Relaxed surfaces of GaGe2Sb (I-42d)

Miller indices refer to the conventional cell with roughly a = 6.0 Å, c = 12.1 Å. A slab's termination, or an adsorbate's site, needn't be the most stable one. Unless it was free, the lattice is the bulk crystal's, which may come from another functional.

A (112) slab (6 Ga, 12 Ge and 6 Sb atoms), relaxed in r2SCAN+rVV10 with the first 8 atoms held:
24
Lattice="7.2374 0 0 0 8.3355 0 0 0 22.0478" pbc="T T F"
Ge 2.481 4.044 10.547
Ge 6.099 6.376 10.547
Ge 2.338 0.124 10.75
Ge 5.957 1.96 10.75
Ga 0 0 11.5
Ga 3.619 2.084 11.5
Sb 0 4.168 11.5
Sb 3.619 6.252 11.5
Ge 4.993 0.026 6.805
Ge 1.374 2.058 6.805
Ge 4.94 4.347 7.857
Ge 1.321 6.073 7.857
Ga 2.523 3.929 8.018
Ga 6.142 6.49 8.018
Sb 2.62 0.026 8.098
Sb 6.239 2.058 8.098
Ge 7.201 0.06 13.977
Ge 3.582 2.023 13.977
Ge 0.024 4.172 14.188
Ge 3.643 6.247 14.188
Ga 4.807 4.09 14.392
Ga 1.189 6.33 14.392
Sb 4.857 0.04 15.228
Sb 1.239 2.044 15.228

A (001) slab (6 Ga, 12 Ge and 6 Sb atoms), relaxed in r2SCAN+rVV10 with the first 12 atoms held:
24
Lattice="5.8941 0 0 0 5.8941 0 0 0 30.5515" pbc="T T F"
Sb 0 0 11.578
Ga 2.947 2.947 11.578
Ge 1.649 1.474 13.057
Ge 4.245 4.421 13.057
Ga 2.947 0 14.536
Sb 0 2.947 14.536
Ge 4.421 1.298 16.015
Ge 1.474 4.596 16.015
Ga 0 0 17.495
Sb 2.947 2.947 17.495
Ge 1.298 1.474 18.974
Ge 4.596 4.421 18.974
Ge 4.604 5.15 6.904
Ge 0.198 1.157 7.799
Ga 5.607 3.462 8.474
Sb 2.651 0.118 8.637
Ge 4.382 1.631 10.023
Ge 1.434 4.184 10.107
Sb 2.932 0.072 20.457
Ga 0.07 2.933 20.462
Ge 4.594 1.495 21.989
Ge 1.448 4.32 21.972
Ga 3.661 3.609 22.865
Sb 5.539 5.486 23.597

A (114) slab (10 Ga, 20 Ge and 10 Sb atoms), relaxed in r2SCAN+rVV10 with the first 16 atoms held:
40
Lattice="8.3355 0 0 4.1677 10.222 0 0 0 25.2794" pbc="T T F"
Sb 2.084 3.412 10.83
Ga 6.252 3.412 10.83
Ge 10.295 6.068 10.759
Ge 6.376 5.866 10.902
Sb 4.168 6.823 12.037
Ga 8.335 6.823 12.037
Ge 4.292 9.48 11.965
Ge 8.212 9.278 12.108
Ga 2.084 0.013 13.243
Sb 6.252 0.013 13.243
Ge 6.128 2.67 13.171
Ge 2.208 2.468 13.315
Ga 4.168 3.425 14.449
Sb 8.335 3.425 14.449
Ge 8.459 6.081 14.377
Ge 4.044 5.879 14.521
Ge 4.119 6.12 6.743
Sb 8.96 3.414 7.182
Ga 3.262 3.999 7.655
Ge 8.589 5.887 7.878
Ge 6.282 9.481 7.949
Sb 6.15 6.794 8.416
Ga 10.732 6.934 8.386
Ge 10.717 9.288 9.011
Ga 0.341 0.096 9.533
Ge 4.286 2.66 9.505
Ge 8.249 2.53 9.633
Sb 8.306 10.203 9.59
Ge 6.338 9.48 15.6
Sb 6.291 6.818 15.711
Ga 10.458 6.924 15.66
Ge 10.359 9.361 15.772
Ga 8.362 0.093 16.33
Ge 4.129 2.721 16.802
Ge 8.217 2.431 16.96
Sb 4.144 0.056 17.219
Ge 9.333 5.686 17.419
Ga 6.227 3.782 17.549
Ge 6.958 6.055 18.229
Sb 1.984 3.4 18.271

A (111) slab (12 Ga, 24 Ge and 12 Sb atoms), relaxed in r2SCAN+rVV10 with the first 19 atoms held:
48
Lattice="8.3355 0 0 -4.1677 12.5463 0 0 0 25.6987" pbc="T T F"
Ga 2.084 2.098 10.697
Sb 6.252 2.098 10.697
Ge 1.96 9.808 11.071
Ge -1.96 9.725 11.305
Ga 0 11.162 11.679
Sb 4.168 11.162 11.679
Ge 4.292 6.325 12.054
Ge -0.124 6.243 12.288
Ga -2.084 7.679 12.662
Sb 2.084 7.679 12.662
Ge 1.96 2.842 13.037
Ge 6.376 2.76 13.27
Ga 0 4.196 13.645
Sb 4.168 4.196 13.645
Ge 0.124 11.906 14.019
Ge 4.044 11.824 14.253
Sb 2.084 0.714 14.628
Ga 6.252 0.714 14.628
Ge -2.208 8.423 15.002
Ge -1.993 11.152 6.8
Sb 4.159 0.335 7.606
Ge -0.114 7.568 7.793
Ge 2.03 11.257 7.889
Ga -3.992 12.023 7.971
Ga 1.766 8.955 8.674
Sb -2.13 9.188 8.699
Ge 6.253 4.034 8.789
Ge 3.949 7.801 8.803
Ga 4.395 5.524 9.632
Ge 2.227 4.35 9.744
Sb -0.088 5.633 9.692
Ge 0.109 0.751 10.107
Ge 4.072 0.621 10.268
Ge 2.135 8.396 15.248
Ga 4.15 9.744 15.624
Sb -0.073 9.855 15.689
Ge -0.081 4.848 16.031
Ga 1.991 6.101 16.124
Ge 4.206 5 16.222
Sb -2.028 6.494 16.862
Ge 6.378 1.366 17.007
Ga 4.301 2.673 17.051
Ge 2.134 1.502 17.181
Ge 4.118 10.955 17.729
Sb -0.001 2.936 17.892
Ga -1.917 11.715 18.037
Ge 0.013 10.174 18.387
Sb 2.004 11.986 18.87
